Relaxed surfaces of Mn3Fe9Si4 (Amm2)

Miller indices refer to the conventional cell with roughly a = 4.5 Å, b = 9.1 Å, c = 9.1 Å. A slab's termination, or an adsorbate's site, needn't be the most stable one. Unless it was free, the lattice is the bulk crystal's, which may come from another functional.

A (142) slab (54 Fe, 18 Mn and 24 Si atoms, net moment 192.5 μB), relaxed in r2SCAN with the first 32 atoms held:
96
Lattice="7.8735 0 0 -0.0486 12.8264 0 0 0 24.5211" pbc="T T F"
Fe 1.908 0.795 10.86
Fe 5.839 5.59 10.872
Fe 1.908 7.179 10.877
Fe 5.817 12.004 10.868
Mn 4.542 1.592 11.309
Si 2.567 3.181 11.336
Fe 0.599 4.791 11.314
Fe 4.499 7.998 11.349
Si 2.523 9.618 11.322
Si 6.49 9.593 11.322
Mn 0.543 11.212 11.345
Si 6.494 3.179 11.351
Fe 7.164 0.776 11.797
Fe 3.205 5.592 11.797
Fe 7.137 7.189 11.8
Mn 3.183 12.001 11.799
Fe 0.592 2.379 12.728
Fe 4.508 3.996 12.721
Fe 0.565 8.792 12.732
Fe 4.508 10.38 12.737
Mn 3.191 1.587 13.206
Mn 7.142 4.794 13.169
Si 1.22 6.381 13.211
Si 5.166 6.383 13.196
Fe 3.199 7.993 13.174
Fe 7.098 11.199 13.209
Si 1.217 12.794 13.182
Si 5.122 12.82 13.182
Mn 5.832 2.377 13.659
Fe 1.89 3.977 13.657
Fe 5.804 8.793 13.657
Fe 1.863 10.391 13.661
Mn 3.29 4.818 7.349
Fe 0.434 5.231 7.325
Fe 4.13 7.554 7.315
Mn 7.338 7.977 7.343
Fe 0.346 11.695 7.335
Fe 4.318 1.082 7.363
Fe 3.41 11.374 7.515
Fe 7.355 1.424 7.557
Si 5.303 3.282 7.727
Si 1.425 9.479 7.702
Si 5.211 9.751 7.729
Si 1.336 3.014 7.754
Mn 5.762 5.733 8.018
Fe 1.824 0.619 8.155
Fe 1.826 6.999 8.188
Fe 5.715 12.175 8.17
Fe 7.078 10.462 9.043
Fe 3.19 2.333 9.073
Fe 7.142 4.038 9.085
Fe 3.176 8.73 9.119
Fe 5.922 1.604 9.394
Fe 1.945 4.767 9.444
Mn 5.826 8.029 9.391
Mn 1.942 11.182 9.389
Si 3.866 6.38 9.517
Si 7.754 6.419 9.509
Si 3.811 12.808 9.57
Si 7.765 12.779 9.56
Fe 0.541 2.378 9.995
Fe 4.491 3.994 9.957
Mn 0.542 8.804 9.969
Fe 4.468 10.403 9.99
Fe 7.215 0.772 14.53
Fe 3.238 5.587 14.534
Fe 7.153 7.203 14.539
Fe 3.208 11.996 14.55
Si 3.9 3.165 14.958
Si 7.799 3.215 14.962
Si 3.838 9.586 15.044
Si 7.814 9.567 14.996
Fe 1.829 1.545 15.127
Mn 1.874 7.967 15.137
Fe 5.775 11.186 15.094
Mn 5.769 4.801 15.151
Fe 4.566 7.246 15.428
Fe 0.559 11.936 15.42
Fe 4.55 0.803 15.471
Mn 0.598 5.549 15.503
Fe 5.916 2.517 16.387
Fe 1.993 3.768 16.37
Fe 5.894 8.988 16.356
Fe 1.907 10.262 16.365
Si 6.418 0.104 16.765
Si 2.537 6.227 16.786
Si 6.392 6.497 16.794
Si 2.347 12.661 16.793
Fe 0.38 1.695 16.957
Fe 4.293 4.561 17.024
Mn 4.346 11.211 17.118
Fe 3.401 2.031 17.179
Mn 0.397 8.126 17.196
Fe 7.352 10.724 17.188
Fe 7.385 4.174 17.264
Mn 3.46 8.539 17.409

A (111) slab (27 Fe, 9 Mn and 12 Si atoms, net moment 96.4 μB), relaxed in r2SCAN with the first 16 atoms held:
48
Lattice="6.4438 0 0 0.0314 7.8734 0 0 0 24.4732" pbc="T T F"
Mn 5.609 3.235 10.847
Fe 4.038 7.178 10.843
Fe 6.43 0.61 11.311
Si 1.585 2.596 11.296
Fe 3.227 4.547 11.306
Si 1.613 6.502 11.318
Fe 3.999 1.911 11.777
Fe 5.63 5.869 11.762
Fe 2.411 0.617 12.685
Mn 0.804 4.539 12.696
Fe 6.43 1.908 13.159
Si 4.845 3.886 13.155
Fe 3.227 5.849 13.16
Si 4.846 7.813 13.161
Fe 2.422 3.208 13.63
Mn 0.816 7.179 13.606
Mn 5.869 0.854 7.073
Fe 3.715 4.82 7.296
Fe 6.279 5.683 7.526
Fe 3.271 1.711 7.558
Si 1.481 3.812 7.656
Si 1.754 7.732 7.743
Fe 5.449 3.364 8.111
Fe 4.189 7.262 8.177
Mn 0.771 1.966 9.03
Fe 2.512 5.907 9.067
Fe 3.205 3.207 9.367
Fe 6.468 7.153 9.357
Si 4.868 1.309 9.498
Si 4.835 5.227 9.542
Mn 0.795 4.613 9.903
Fe 2.429 0.655 9.974
Fe 4.028 1.878 14.507
Mn 5.629 5.808 14.56
Si 1.581 5.191 14.937
Si 1.555 1.204 14.98
Fe 6.401 3.264 15.075
Fe 3.23 7.181 15.1
Fe 3.909 4.496 15.336
Fe 5.626 0.55 15.427
Fe 2.248 3.123 16.249
Mn 0.965 7.057 16.472
Si 4.66 2.787 16.765
Si 4.916 6.588 16.807
Fe 3.244 0.838 16.884
Fe 0.101 4.651 16.947
Fe 2.749 5.388 17.176
Mn 0.444 1.769 17.342

A (124) slab (54 Fe, 18 Mn and 24 Si atoms, net moment 193.3 μB), relaxed in r2SCAN with the first 32 atoms held:
96
Lattice="7.8735 0 0 0.0999 12.8576 0 0 0 24.5115" pbc="T T F"
Fe 3.288 0.737 10.875
Fe 7.221 2.332 10.878
Fe 3.34 7.169 10.873
Mn 7.29 8.792 10.851
Si 2.646 4.755 11.314
Si 6.613 4.768 11.336
Mn 0.706 6.363 11.337
Fe 4.657 9.577 11.321
Si 2.715 11.184 11.341
Fe 0.753 12.791 11.333
Fe 4.63 3.148 11.355
Si 6.643 11.172 11.35
Fe 5.921 0.75 11.789
Fe 1.986 2.342 11.804
Mn 5.939 7.148 11.798
Fe 2.039 8.773 11.803
Fe 0.688 3.941 12.731
Fe 4.621 5.536 12.734
Fe 0.741 10.373 12.729
Mn 4.69 11.996 12.707
Si 0.015 1.531 13.197
Si 3.943 1.518 13.206
Fe 5.927 3.138 13.189
Fe 2.031 6.352 13.21
Si 4.014 7.972 13.192
Si 7.919 7.96 13.17
Mn 5.98 9.567 13.193
Fe 2.057 12.781 13.177
Fe 3.321 3.954 13.644
Fe 7.26 5.546 13.66
Mn 3.339 10.352 13.653
Fe 7.312 11.978 13.658
Mn 4.985 2.714 7.082
Fe 0.914 6.935 7.269
Fe 4.909 9.068 7.337
Fe 0.816 0.402 7.357
Mn 5.945 12.712 7.368
Fe 1.733 3.037 7.53
Fe 5.772 6.506 7.553
Fe 1.866 9.437 7.571
Si 7.792 4.668 7.717
Si 3.935 4.931 7.723
Si 3.909 11.264 7.74
Si 7.884 11.015 7.771
Mn 3.331 0.865 8.015
Fe 3.448 7.382 8.142
Fe 7.371 2.207 8.202
Fe 7.378 8.609 8.17
Mn 2.047 5.616 9.01
Fe 5.997 3.899 9.109
Fe 6.003 10.329 9.065
Fe 2.067 12.033 9.088
Mn 3.311 3.181 9.37
Fe 7.212 6.356 9.396
Fe 3.301 9.602 9.427
Fe 7.284 12.787 9.443
Si 5.265 1.545 9.477
Si 1.382 1.547 9.56
Si 1.398 7.947 9.567
Si 5.333 7.982 9.572
Mn 0.707 3.934 9.983
Fe 4.677 5.568 9.98
Fe 0.806 10.388 10
Fe 4.72 11.988 9.969
Mn 1.941 2.364 14.545
Fe 1.969 8.752 14.539
Fe 5.876 0.722 14.55
Fe 5.925 7.134 14.566
Si 5.293 11.163 14.945
Si 1.297 4.729 15.011
Si 5.276 4.719 15.008
Si 1.401 11.196 14.967
Fe 7.237 3.1 15.14
Fe 3.392 6.372 15.075
Fe 7.359 9.534 15.134
Mn 3.415 12.785 15.119
Fe 4.543 2.386 15.418
Mn 0.605 0.657 15.482
Fe 0.708 7.104 15.45
Fe 4.643 8.809 15.459
Fe 3.224 4.136 16.328
Mn 7.165 5.426 16.443
Fe 3.273 10.517 16.384
Fe 7.204 11.754 16.373
Si 6.587 1.364 16.799
Si 2.764 1.618 16.807
Si 6.699 7.846 16.797
Si 2.812 8.09 16.769
Fe 4.744 6.3 16.962
Fe 0.941 9.653 16.957
Fe 4.894 12.566 17.023
Mn 0.84 3.189 17.124
Fe 1.85 5.884 17.229
Fe 5.736 10.067 17.19
Fe 1.824 12.184 17.265
Mn 5.557 3.63 17.4

A (010) slab (27 Fe, 9 Mn and 12 Si atoms, net moment 93.8 μB), relaxed in r2SCAN with the first 16 atoms held:
48
Lattice="4.5243 0 0 0 9.0908 0 0 0 26.8623" pbc="T T F"
Fe 0 1.112 11.708
Si 2.262 2.299 11.708
Mn 0 3.406 11.708
Fe 0 5.699 11.708
Si 2.262 6.81 11.708
Fe 0 7.956 11.708
Fe 2.262 0.002 12.828
Mn 2.262 4.558 12.872
Fe 1.133 2.268 13.994
Fe 3.392 2.268 13.994
Si 0 4.535 13.974
Fe 1.133 6.813 13.989
Fe 3.392 6.813 13.989
Si 0 9.081 14.009
Mn 2.262 0.013 15.111
Fe 2.262 4.547 15.155
Mn 0 7.993 6.983
Si 2.262 2.288 7.215
Si 2.262 6.782 7.257
Fe 0 1.234 7.406
Fe 0 3.436 7.401
Fe 0 5.71 7.492
Mn 2.262 0.021 8.101
Fe 2.262 4.523 8.071
Si 0 9.057 9.435
Fe 1.136 2.242 9.496
Fe 3.388 2.242 9.496
Fe 1.13 6.836 9.495
Fe 3.394 6.836 9.495
Si 0 4.515 9.554
Fe 2.262 0 10.536
Mn 2.262 4.563 10.487
Si 2.262 2.259 16.192
Fe 0 3.412 16.215
Fe 0 5.651 16.219
Si 2.262 6.845 16.198
Fe 0 1.151 16.279
Mn 0 7.949 16.266
Fe 2.262 4.509 17.426
Mn 2.262 0.049 17.551
Fe 1.142 2.298 18.407
Fe 3.382 2.298 18.407
Fe 1.133 6.74 18.393
Fe 3.392 6.74 18.393
Si 0 4.517 18.485
Si 0 9.053 18.572
Mn 2.262 4.628 19.826
Fe 2.262 8.433 19.751

A (001) slab (27 Fe, 9 Mn and 12 Si atoms, net moment 95.2 μB), relaxed in r2SCAN with the first 16 atoms held:
48
Lattice="4.5243 0 0 0 9.1351 0 0 0 26.7917" pbc="T T F"
Mn 0 0 11.69
Fe 0 4.568 11.685
Si 2.262 0 12.798
Fe 1.133 2.286 12.829
Fe 3.392 2.286 12.829
Si 2.262 4.568 12.832
Fe 1.133 6.849 12.829
Fe 3.392 6.849 12.829
Fe 0 4.568 13.943
Fe 0 0 13.984
Fe 2.262 1.12 15.094
Si 0 2.302 15.106
Mn 2.262 3.403 15.083
Mn 2.262 5.732 15.083
Si 0 6.834 15.106
Fe 2.262 8.015 15.094
Mn 0 4.568 6.976
Fe 0 0 7.131
Si 2.262 0 8.294
Si 2.262 4.568 8.313
Fe 1.118 2.28 8.376
Fe 3.406 2.28 8.376
Fe 1.118 6.855 8.376
Fe 3.406 6.855 8.376
Fe 0 0 9.349
Fe 0 4.568 9.38
Mn 2.262 1.164 10.544
Mn 2.262 7.971 10.544
Si 0 2.271 10.616
Fe 2.262 3.448 10.574
Fe 2.262 5.687 10.574
Si 0 6.864 10.616
Fe 0 0 16.3
Mn 0 4.568 16.298
Si 2.262 4.568 17.221
Fe 1.134 2.255 17.316
Fe 3.391 2.255 17.316
Fe 1.134 6.88 17.316
Fe 3.391 6.88 17.316
Si 2.262 0 17.385
Fe 0 0 18.664
Fe 0 4.568 18.741
Fe 2.262 3.45 19.333
Fe 2.262 5.685 19.333
Si 0 2.291 19.542
Si 0 6.844 19.542
Mn 2.262 1.181 19.645
Mn 2.262 7.954 19.645

A (011) slab (18 Fe, 6 Mn and 8 Si atoms, net moment 65.2 μB), relaxed in r2SCAN with the first 12 atoms held:
32
Lattice="4.5243 0 0 0 6.4438 0 0 0 26.3482" pbc="T T F"
Fe 2.262 4.064 11.149
Fe 0 2.469 11.164
Si 2.262 1.66 11.977
Si 0 4.893 11.991
Fe 0 0.876 12.764
Mn 2.262 5.69 12.751
Fe 1.133 3.28 13.584
Fe 3.392 3.28 13.584
Mn 2.262 0.897 14.394
Mn 0 5.703 14.389
Si 0 1.662 15.187
Si 2.262 4.922 15.174
Fe 1.13 3.268 7.469
Fe 3.394 3.268 7.469
Mn 2.262 0.834 7.712
Mn 0 5.705 7.716
Si 0 1.588 8.829
Si 2.262 4.956 8.826
Fe 2.262 2.426 9.563
Fe 0 4.117 9.57
Fe 1.132 0.053 10.362
Fe 3.392 0.053 10.362
Fe 2.262 2.525 16.024
Fe 0 4.055 16.018
Fe 1.133 0.071 16.78
Fe 3.392 0.071 16.78
Fe 0 2.442 17.638
Fe 2.262 4.13 17.632
Si 2.262 1.695 18.356
Si 0 4.897 18.356
Fe 0 0.729 19.191
Mn 2.262 5.882 19.29

A (100) slab (27 Fe, 9 Mn and 12 Si atoms, net moment 94.8 μB), relaxed in r2SCAN with the first 16 atoms held:
48
Lattice="6.4438 0 0 -0.0314 6.4438 0 0 0 26.7234" pbc="T T F"
Mn 5.609 0.812 11.664
Si 1.585 1.593 11.664
Fe 3.999 2.43 11.664
Fe 2.411 4.011 11.664
Si 4.815 4.838 11.664
Mn 0.785 5.613 11.664
Fe 3.227 0.002 12.794
Fe -0.014 3.227 12.794
Mn 0.804 0.808 13.926
Si 4.845 1.606 13.926
Fe 2.422 2.434 13.926
Fe 4.006 4.026 13.926
Si 1.582 4.852 13.926
Fe 5.599 5.626 13.926
Fe 3.227 0.002 15.059
Fe -0.014 3.227 15.059
Mn 5.573 0.796 7.126
Mn 0.769 5.577 7.126
Si 1.643 1.651 7.221
Si 4.748 4.771 7.221
Fe 3.973 2.429 7.423
Fe 2.409 3.984 7.423
Fe 6.404 3.196 8.085
Fe 3.164 6.42 8.085
Mn 0.804 0.808 9.411
Fe 5.597 5.625 9.427
Si 4.853 1.583 9.459
Fe 2.422 2.434 9.489
Fe 4.009 4.028 9.487
Si 1.559 4.861 9.459
Fe 6.42 3.229 10.465
Fe 3.198 6.436 10.465
Si 1.574 1.581 16.141
Fe 4.009 2.436 16.139
Fe 2.416 4.021 16.139
Si 4.828 4.852 16.091
Mn 5.617 0.829 16.174
Mn 0.802 5.621 16.174
Fe 3.171 0.079 17.438
Fe 0.064 3.171 17.438
Fe 4.015 4.035 18.193
Fe 5.632 5.659 18.2
Fe 2.446 2.458 18.257
Si 4.826 1.63 18.458
Si 1.607 4.834 18.458
Mn 0.82 0.824 18.584
Fe 5.905 3.776 19.596
Fe 3.747 5.923 19.596

A (131) slab (45 Fe, 15 Mn and 20 Si atoms, net moment 161.1 μB), relaxed in r2SCAN with the first 30 atoms held:
80
Lattice="7.8735 0 0 -2.6483 9.8029 0 0 0 26.4255" pbc="T T F"
Mn 5.857 4.702 11.394
Mn -0.706 7.168 11.371
Fe 3.239 1.374 11.701
Fe 1.916 6.274 11.696
Si 1.246 8.719 11.714
Si 5.192 8.723 11.699
Fe 5.873 0.505 11.984
Fe -0.692 2.932 12.008
Fe 0.605 1.2 12.609
Fe 1.899 3.647 12.627
Fe 4.537 2.767 12.916
Si -0.077 5.243 12.907
Si 3.891 5.218 12.903
Fe 3.218 7.671 12.915
Mn 5.816 6.804 13.233
Fe -0.74 9.261 13.214
Mn 4.542 0.156 13.805
Mn 0.583 7.492 13.828
Si 2.567 1.711 14.133
Si 6.494 1.706 14.148
Fe 5.839 4.164 14.135
Fe 4.516 9.064 14.13
Fe 0.599 3.296 14.418
Fe 1.908 5.723 14.442
Fe 3.205 3.99 15.043
Fe 4.499 6.437 15.06
Fe 0.592 0.659 15.348
Si -1.383 8.008 15.337
Si 2.523 8.033 15.341
Fe -0.736 5.558 15.35
Fe -0.98 7.726 7.561
Fe 2.098 7.941 7.738
Fe 0.495 5.808 7.839
Mn 0.786 1.231 8.118
Si 4.035 9.258 8.14
Si 0.269 9.638 8.11
Fe 5.69 1.668 8.169
Fe 4.41 6.857 8.16
Fe 1.701 3.799 8.501
Mn 4.683 4.21 8.595
Mn 3.196 2.018 9.073
Fe -0.722 3.322 9.207
Si -1.425 5.891 9.289
Si 2.525 5.948 9.305
Fe -2.148 8.282 9.429
Fe 0.645 7.59 9.498
Fe 4.581 0.205 9.726
Fe 7.225 0.856 10.129
Fe 3.167 8.201 10.264
Si 1.255 2.422 10.524
Si 5.199 2.462 10.52
Fe 0.551 4.857 10.469
Fe -0.736 9.779 10.461
Mn 3.246 4.055 10.733
Fe 4.501 6.459 10.788
Fe 4.541 2.263 15.623
Mn 0.534 9.594 15.7
Mn 5.844 0.47 16.277
Mn -0.737 2.899 16.344
Fe 1.962 2.1 16.55
Si 5.202 4.492 16.502
Fe 0.608 6.98 16.531
Si 1.228 4.488 16.553
Fe 4.515 8.464 16.819
Fe 3.134 6.066 16.885
Fe 5.866 6.719 17.304
Fe -0.769 9.191 17.56
Si 0.019 0.91 17.688
Si 3.872 1.102 17.718
Fe 3.278 3.683 17.737
Fe 1.757 8.483 17.829
Fe -0.695 4.921 17.991
Mn 5.647 2.783 18.441
Mn 0.871 3.071 18.72
Fe 4.72 5.288 18.846
Si -0.246 7.213 18.824
Fe 6.027 0.057 18.887
Mn 1.679 5.69 18.867
Si 3.523 7.397 18.922
Fe 5.506 8.549 19.165

A (113) slab (45 Fe, 15 Mn and 20 Si atoms, net moment 160.9 μB), relaxed in r2SCAN with the first 30 atoms held:
80
Lattice="7.8735 0 0 2.6996 9.8301 0 0 0 26.4103" pbc="T T F"
Mn 0.665 1.859 11.379
Fe 7.256 4.334 11.37
Fe 4.638 3.454 11.691
Si 5.315 5.908 11.693
Si 9.242 5.894 11.7
Fe 5.988 8.364 11.69
Fe 7.221 0.099 11.994
Fe 3.353 7.488 11.989
Fe 4.63 0.811 12.616
Fe 8.621 8.204 12.59
Si 2.646 2.397 12.88
Si 6.613 2.405 12.904
Fe 3.34 4.85 12.903
Fe 4.686 9.764 12.906
Mn 8.58 3.971 13.206
Mn 7.29 6.448 13.188
Mn 5.939 4.655 13.806
Fe 4.657 7.13 13.797
Fe 0.688 1.33 14.118
Fe 2.039 6.25 14.118
Si 2.715 8.705 14.12
Si 6.643 8.691 14.127
Fe 5.927 0.455 14.416
Fe 4.621 2.895 14.422
Fe 3.321 1.17 15.017
Fe 2.031 3.607 15.044
Fe 7.26 2.73 15.333
Si 4.014 5.201 15.331
Si 7.919 5.193 15.307
Fe 8.614 7.647 15.33
Fe 7.542 4.982 7.545
Fe 4.451 5.108 7.748
Fe 6.063 3.101 7.831
Si 2.53 6.428 8.137
Si 6.235 6.847 8.072
Mn 8.424 8.086 8.115
Fe 2.144 3.976 8.153
Fe 3.535 8.683 8.152
Mn 4.792 0.974 8.277
Fe 1.806 1.361 8.791
Mn 5.99 9.014 9.071
Fe 7.342 0.53 9.238
Si 4.035 3.146 9.322
Si 7.975 3.079 9.267
Fe 8.714 5.445 9.428
Fe 5.927 4.797 9.523
Fe 4.608 7.2 9.709
Fe 9.868 7.861 10.119
Fe 3.388 5.401 10.261
Fe 6 2.041 10.435
Fe 7.298 6.964 10.442
Si 7.971 9.447 10.468
Si 4.04 9.441 10.552
Mn 3.297 1.223 10.71
Mn 2.052 3.634 10.788
Mn 4.65 9.262 15.613
Mn 6.007 6.762 15.665
Fe 7.224 0.052 16.309
Mn 3.334 7.435 16.263
Si 1.296 1.65 16.496
Si 5.276 1.633 16.494
Fe 5.921 4.129 16.51
Fe 7.236 9.077 16.535
Fe 2.028 5.626 16.821
Fe 3.424 3.252 16.855
Fe 8.526 3.884 17.275
Fe 7.323 6.371 17.561
Fe 3.224 0.845 17.692
Si 9.23 7.901 17.687
Si 5.341 8.067 17.692
Fe 4.776 5.668 17.791
Mn 7.163 2.072 18.023
Mn 3.502 9.654 18.313
Mn 5.528 0.19 18.701
Fe 4.817 2.832 18.705
Fe 1.821 2.463 18.839
Si 6.72 4.38 18.799
Si 3.072 4.527 18.931
Fe 3.181 6.973 18.936
Fe 8.926 5.651 19.142

A (031) slab (36 Fe, 12 Mn and 16 Si atoms, net moment 128.6 μB), relaxed in r2SCAN with the first 24 atoms held:
64
Lattice="4.5243 0 0 0 14.3808 0 0 0 25.4596" pbc="T T F"
Si 2.262 9.391 10.737
Si 0 2.172 10.766
Fe 0 8.266 11.114
Mn 2.262 11.904 11.124
Fe 1.133 0.016 11.467
Fe 3.392 0.016 11.467
Mn 2.262 2.544 11.803
Fe 0 6.136 11.828
Si 2.262 5.049 12.192
Si 0 12.232 12.176
Fe 0 3.995 12.545
Fe 2.262 7.569 12.529
Fe 1.133 10.088 12.915
Fe 3.392 10.088 12.915
Mn 0 1.821 13.273
Fe 2.262 12.618 13.292
Si 2.262 0.771 13.625
Si 0 7.933 13.653
Mn 2.262 3.284 14.011
Fe 0 14.027 14.002
Fe 1.133 5.777 14.354
Fe 3.392 5.777 14.354
Mn 2.262 8.305 14.69
Fe 0 11.897 14.715
Mn 0 4.874 7.433
Fe 1.132 12.965 7.433
Fe 3.392 12.965 7.433
Fe 2.262 0.923 7.471
Si 2.262 3.644 7.869
Si 0 10.769 7.934
Mn 2.262 6.246 7.99
Fe 0 2.639 8.316
Fe 1.144 8.636 8.713
Fe 3.38 8.636 8.713
Mn 2.262 11.018 8.755
Fe 0 0.442 8.9
Si 0 6.516 9.352
Si 2.262 13.717 9.434
Fe 2.262 1.847 9.565
Fe 0 12.656 9.705
Fe 1.131 4.369 10.025
Fe 3.394 4.369 10.025
Fe 2.262 6.843 10.366
Mn 0 10.457 10.413
Si 0 3.581 15.002
Si 2.262 10.79 14.983
Fe 0 9.738 15.375
Fe 2.262 13.337 15.449
Fe 1.132 1.442 15.792
Fe 3.392 1.442 15.792
Fe 2.262 3.93 16.228
Mn 0 7.588 16.254
Si 2.262 6.467 16.479
Si 0 13.677 16.47
Fe 0 5.292 16.788
Fe 1.154 11.609 17.011
Fe 3.37 11.609 17.011
Mn 2.262 9.181 17.117
Fe 0 3.135 17.509
Si 0 9.689 17.809
Mn 2.262 13.99 17.821
Si 2.262 2.11 17.967
Fe 0 0.965 18.203
Fe 2.262 4.641 18.309

A (122) slab (36 Fe, 12 Mn and 16 Si atoms, net moment 129.8 μB), relaxed in r2SCAN with the first 24 atoms held:
64
Lattice="6.4438 0 0 0.0314 11.1085 0 0 0 24.151" pbc="T T F"
Si 1.585 4.604 10.419
Si 4.846 10.145 10.439
Fe 4.006 1.35 11.089
Fe 6.43 2.736 11.095
Fe 3.999 4.118 11.101
Mn 0.804 6.902 11.092
Fe 3.227 8.292 11.093
Mn 0.816 9.695 11.07
Si 4.845 6.439 11.742
Si 1.582 0.871 11.762
Fe 5.599 0.422 12.393
Fe 2.411 3.201 12.389
Fe 6.43 4.576 12.405
Fe 2.422 5.959 12.416
Mn 5.609 8.742 12.408
Fe 3.227 10.132 12.403
Si 1.585 8.29 13.044
Si 4.815 2.721 13.063
Fe 3.196 0.869 13.717
Mn 0.785 2.272 13.694
Fe 4.006 5.035 13.713
Fe 6.43 6.421 13.72
Fe 3.999 7.804 13.726
Mn 0.804 10.588 13.716
Mn 5.785 1.479 7.009
Fe 2.623 7.37 7.148
Fe 5.159 4.136 7.193
Fe 0.129 8.079 7.207
Fe 2.068 9.739 7.235
Fe 3.291 2.419 7.263
Si 4.786 6.473 7.875
Si 1.588 0.868 7.955
Mn 0.986 5.986 8.332
Mn 0.752 3.268 8.359
Fe 4.094 0.455 8.496
Fe 3.222 4.431 8.528
Fe 3.943 8.889 8.462
Fe 6.386 10.052 8.454
Si 4.865 2.712 9.203
Si 1.612 8.291 9.23
Mn 5.647 5.048 9.741
Fe 5.628 7.876 9.715
Fe 6.403 0.859 9.768
Fe 2.388 2.301 9.805
Fe 3.201 6.42 9.762
Fe 2.486 10.613 9.775
Si 4.865 10.135 14.314
Si 1.556 4.559 14.359
Fe 3.169 2.81 15.012
Fe 2.37 6.801 15.027
Fe 2.544 9.642 15.038
Mn 5.542 1.263 15.105
Fe 5.654 4.089 15.055
Fe 6.415 8.343 15.065
Si 1.565 0.871 15.506
Si 4.819 6.443 15.506
Fe 3.744 0.304 16.311
Fe 3.262 4.792 16.304
Fe 4.204 8.646 16.303
Mn 0.588 5.899 16.449
Fe 0.088 10.279 16.356
Mn 0.965 3.073 16.469
Si 4.711 2.746 16.802
Si 1.665 8.301 16.77

A (013) slab (36 Fe, 12 Mn and 16 Si atoms, net moment 128.9 μB), relaxed in r2SCAN with the first 24 atoms held:
64
Lattice="4.5243 0 0 0 14.4369 0 0 0 25.4179" pbc="T T F"
Si 0 5.052 10.734
Si 2.262 12.288 10.737
Mn 0 2.545 11.092
Fe 2.262 6.177 11.094
Fe 1.133 0.017 11.453
Fe 3.392 0.017 11.453
Fe 2.262 8.303 11.8
Fe 0 11.938 11.792
Si 2.262 2.197 12.143
Si 0 9.421 12.183
Fe 0 6.882 12.526
Mn 2.262 10.474 12.508
Fe 1.133 4.357 12.892
Fe 3.392 4.357 12.892
Mn 2.262 12.684 13.241
Fe 0 1.823 13.27
Si 2.262 6.521 13.614
Si 0 13.722 13.61
Fe 2.262 0.41 13.97
Mn 0 11.216 13.968
Fe 1.133 8.688 14.329
Fe 3.392 8.688 14.329
Fe 2.262 2.537 14.676
Fe 0 6.171 14.669
Fe 1.122 1.485 7.425
Fe 3.403 1.485 7.425
Mn 2.262 9.575 7.408
Fe 0 13.559 7.452
Si 0 10.812 7.839
Si 2.262 3.655 7.942
Mn 0 8.198 7.969
Fe 2.262 11.816 8.291
Fe 1.118 5.767 8.693
Fe 3.406 5.767 8.693
Fe 0 3.399 8.771
Fe 2.262 14.012 8.86
Si 2.262 7.921 9.327
Si 0 0.689 9.422
Fe 0 12.609 9.559
Mn 2.262 1.756 9.698
Fe 1.134 10.086 9.999
Fe 3.39 10.086 9.999
Fe 0 7.594 10.334
Mn 2.262 3.994 10.415
Si 0 3.657 14.979
Si 2.262 10.905 14.966
Mn 2.262 4.728 15.333
Fe 0 1.081 15.422
Fe 1.133 13.049 15.754
Fe 3.391 13.049 15.754
Mn 2.262 6.932 16.217
Fe 0 10.568 16.207
Si 2.262 0.74 16.405
Si 0 8.038 16.469
Fe 2.262 9.225 16.78
Fe 1.109 2.813 17.013
Fe 3.416 2.813 17.013
Mn 0 5.284 17.038
Fe 2.262 11.383 17.482
Fe 0 0.472 17.628
Si 2.262 4.763 17.775
Si 0 12.442 17.931
Fe 0 9.911 18.297
Mn 2.262 13.675 18.334
